Relaxed crystal structures

Sn6SiO8 (F-43m), relaxed in r2SCANh:
{"group": "F-43m", "cell": {"a": 10.346}, "sites": [["Sn", "24f", 0.2406, 0, 0], ["Si", "4c", 0.25, 0.25, 0.25], ["O", "16e", 0.158, 0.158, 0.158], ["O", "16e", 0.8972, 0.8972, 0.8972]]}

CaAlSiO4F (C2/c), relaxed in r2SCANh:
{"group": "C2/c", "cell": {"a": 6.432, "b": 8.485, "c": 6.907, "beta": 114.81}, "sites": [["Ca", "4e", 0, 0.3354, 0.25], ["Al", "4a", 0, 0, 0], ["Si", "4e", 0, 0.6855, 0.25], ["O", "8f", 0.0978, 0.2054, 0.6112], ["O", "8f", 0.196, 0.4344, 0.9073], ["F", "4e", 0, 0.0673, 0.25]]}

Mg6SiO8 (Fm-3m), relaxed in r2SCANh:
{"group": "Fm-3m", "cell": {"a": 8.282}, "sites": [["Mg", "24d", 0, 0.25, 0.25], ["Si", "4a", 0, 0, 0], ["O", "8c", 0.25, 0.25, 0.25], ["O", "24e", 0.2187, 0, 0]]}

CsSrSiO3(OH) (P21), relaxed in r2SCANh:
{"group": "P2_1", "cell": {"a": 5.707, "b": 8.144, "c": 6.274, "beta": 116.67}, "sites": [["Cs", "2a", 0.1493, 0, 0.3837], ["Sr", "2a", 0.47, 0.7494, 0.9028], ["H", "2a", 0.0251, 0.3096, 0.0927], ["Si", "2a", 0.1609, 0.5641, 0.2427], ["O", "2a", 0.0003, 0.8831, 0.7885], ["O", "2a", 0.0663, 0.1937, 0.9176], ["O", "2a", 0.302, 0.6151, 0.5206], ["O", "2a", 0.3654, 0.5348, 0.13]]}

CsSrSiO3(OH) (P21), relaxed in r2SCANh:
{"group": "P2_1", "cell": {"a": 7.144, "b": 7.484, "c": 7.195, "beta": 131.86}, "sites": [["Sr", "2a", 0.2142, 0, 0.2872], ["Cs", "2a", 0.5356, 0.7517, 1.0294], ["H", "2a", 0.0068, 0.2773, 0.0546], ["Si", "2a", 0.2295, 0.5171, 0.3212], ["O", "2a", -0.0416, 0.8325, 0.7967], ["O", "2a", -0.0389, 0.1854, 0.8369], ["O", "2a", 0.3925, 0.5213, 0.6164], ["O", "2a", 0.4174, 0.4973, 0.2699]]}

Rb6Si10O23 (Amm2), relaxed in r2SCANh:
{"group": "Amm2", "cell": {"a": 8.047, "b": 16.287, "c": 9.333}, "sites": [["Rb", "2a", 0, 0, 0], ["Rb", "2b", 0.5, 0, 0.0069], ["Rb", "4d", 0, 0.1213, 0.6363], ["Rb", "4e", 0.5, 0.1187, 0.649], ["Si", "4c", 0.1996, 0, 0.3565], ["Si", "8f", 0.1907, 0.1955, 0.9738], ["Si", "8f", 0.3118, 0.1731, 0.275], ["O", "2a", 0, 0, 0.3266], ["O", "4c", 0.248, 0, 0.5187], ["O", "4d", 0, 0.1872, 0.0341], ["O", "4e", 0.5, 0.1851, 0.3334], ["O", "8f", 0.1912, 0.2149, 0.3911], ["O", "8f", 0.2495, 0.1209, 0.8816], ["O", "8f", 0.2701, 0.077, 0.2593], ["O", "8f", 0.2992, 0.2156, 0.1197]]}
